Relaxed structures: Pm-3m YbIn(111) on P63/mmc Ti2AlC(0001)

1 cell of YbIn(111) on 3 of Ti2AlC(0001), with [1-10] along [1-100]; the film is strained by −0.1% and −0.1% in the plane and +0.2% along its normal. The learned potential PET-MAD placed the film on the substrate, for up to three pairs of terminations. DFT then relaxed up to 6 Å on each side of the interface, with the rest of the substrate held and the rest of the film rigid, and the same atoms of each slab alone.

The interface (6 Al, 6 C, 6 In, 12 Ti and 6 Yb atoms), relaxed in r2SCAN+rVV10:
36
Lattice="0 5.2862 0 -4.578 -2.6431 0 0 0 40.32" pbc="T T F"
Al -4.572 -0.883 7.256
Al -3.046 1.76 7.256
Al -1.52 4.403 7.256
Ti -4.577 0.881 9.489
Ti -1.525 0.881 9.489
Ti -3.051 3.524 9.489
C -3.051 -0.001 10.652
C -4.577 2.642 10.652
C -1.525 2.642 10.652
Ti -4.577 -0.881 11.798
Ti -3.051 1.762 11.798
Ti -1.525 4.405 11.798
Al -3.052 -1.762 14.047
Al -1.526 0.881 14.047
Al 0 3.524 14.047
Ti -1.528 -0.88 16.309
Ti -3.054 1.763 16.318
Ti -0.002 1.764 16.309
C -3.052 -0.003 17.474
C -0.007 0.001 17.471
C -1.526 2.649 17.473
Ti -3.057 -1.758 18.596
Ti -1.521 0.881 18.596
Ti -0.005 3.522 18.597
In -1.544 -0.869 20.937
In -0.021 1.77 21.062
Yb -3.075 1.774 21.945
Yb -1.548 -0.876 24.103
In -3.071 1.767 25.212
Yb -0.016 1.769 26.241
In -1.542 -0.874 27.323
Yb -3.07 1.768 28.435
In -0.018 1.77 29.6
Yb -1.544 -0.875 30.68
In -3.067 1.771 31.77
Yb -0.02 1.769 32.903

The strained slab of Pm-3m YbIn(111) alone (6 In and 6 Yb atoms), relaxed in r2SCAN+rVV10:
12
Lattice="0 5.2862 0 -4.578 -2.6431 0 0 0 25.6" pbc="T T F"
In -1.532 4.392 6.86
Yb -3.06 1.746 7.792
In -0.015 1.734 8.64
Yb -1.536 4.387 9.986
In -3.062 1.744 11.107
Yb -0.002 1.758 12.137
In -1.528 4.401 13.22
Yb -3.056 1.756 14.332
In -0.004 1.758 15.496
Yb -1.53 4.4 16.576
In -3.053 1.759 17.666
Yb -0.006 1.757 18.8

The interface (6 Al, 6 C, 6 In, 12 Ti and 6 Yb atoms), relaxed in r2SCAN+rVV10:
36
Lattice="0 5.2862 0 -4.578 -2.6431 0 0 0 38.4" pbc="T T F"
Al -4.572 -0.883 6.516
Al -3.046 1.76 6.516
Al -1.52 4.403 6.516
Ti -4.577 0.881 8.748
Ti -1.525 0.881 8.748
Ti -3.051 3.524 8.748
C -3.051 -0.001 9.912
C -4.577 2.642 9.912
C -1.525 2.642 9.912
Ti -4.577 -0.881 11.058
Ti -3.051 1.762 11.058
Ti -1.525 4.405 11.058
Al -3.052 -1.762 13.307
Al -1.526 0.881 13.307
Al 0 3.524 13.307
Ti -1.528 -0.878 15.582
Ti -3.053 1.764 15.561
Ti 0 1.764 15.574
C -4.573 -2.64 16.731
C -3.057 0.007 16.731
C -1.529 2.639 16.732
Ti -3.055 -1.753 17.863
Ti -1.516 0.882 17.863
Ti -0.006 3.518 17.862
In -4.57 -0.882 20.354
Yb -3.043 1.762 20.41
Yb -1.52 4.403 21.876
In -3.044 1.757 23.359
Yb -4.577 -0.89 23.989
In -1.544 4.37 25.32
Yb -3.07 1.727 26.402
In -0.015 1.73 27.455
Yb -1.544 4.37 28.59
In -3.07 1.726 30.117
Yb -0.015 1.728 30.946
In -1.54 4.374 31.732

The strained slab of Pm-3m YbIn(111) alone (6 In and 6 Yb atoms), relaxed in r2SCAN+rVV10:
12
Lattice="0 5.2862 0 -4.578 -2.6431 0 0 0 25.6" pbc="T T F"
Yb -3.046 1.735 6.994
In -4.572 -0.909 7.984
Yb -1.512 4.39 9.111
In -3.031 1.758 10.221
Yb -4.56 -0.89 11.305
In -1.512 4.389 12.395
Yb -3.038 1.746 13.477
In -4.561 -0.895 14.53
Yb -1.512 4.389 15.665
In -3.038 1.744 17.192
Yb -4.561 -0.897 18.02
In -1.508 4.392 18.807

The interface (6 Al, 6 C, 6 In, 12 Ti and 6 Yb atoms), relaxed in r2SCAN+rVV10:
36
Lattice="0 5.2862 0 -4.578 -2.6431 0 0 0 40.32" pbc="T T F"
Ti -4.577 -0.884 7.405
Ti -3.051 1.76 7.405
Ti -1.525 4.403 7.405
C -3.05 -0.003 8.556
C -4.576 2.64 8.556
C -1.524 2.64 8.556
Ti -4.575 0.878 9.704
Ti -1.523 0.879 9.704
Ti -3.049 3.522 9.704
Al -1.526 -0.881 11.963
Al -3.052 1.762 11.963
Al 0 1.762 11.963
Ti -3.054 -1.763 14.236
Ti -4.577 0.877 14.235
Ti -1.523 0.881 14.236
C -3.048 -0.003 15.378
C -4.577 2.639 15.379
C -1.524 2.642 15.379
Ti -4.575 -0.884 16.549
Ti -3.05 1.759 16.526
Ti -1.523 4.402 16.52
Al -3.133 -1.793 18.778
Al -4.515 0.833 18.776
Al -1.518 0.964 18.779
In -1.524 4.403 20.886
Yb -3.052 1.759 21.669
In -0.011 1.75 22.887
Yb -1.535 4.398 23.997
In -3.061 1.758 24.992
Yb -0.006 1.76 26.123
In -1.532 -0.883 27.205
Yb -3.06 1.758 28.317
In -0.008 1.76 29.481
Yb -1.534 -0.884 30.562
In -3.057 1.761 31.652
Yb -0.01 1.759 32.785
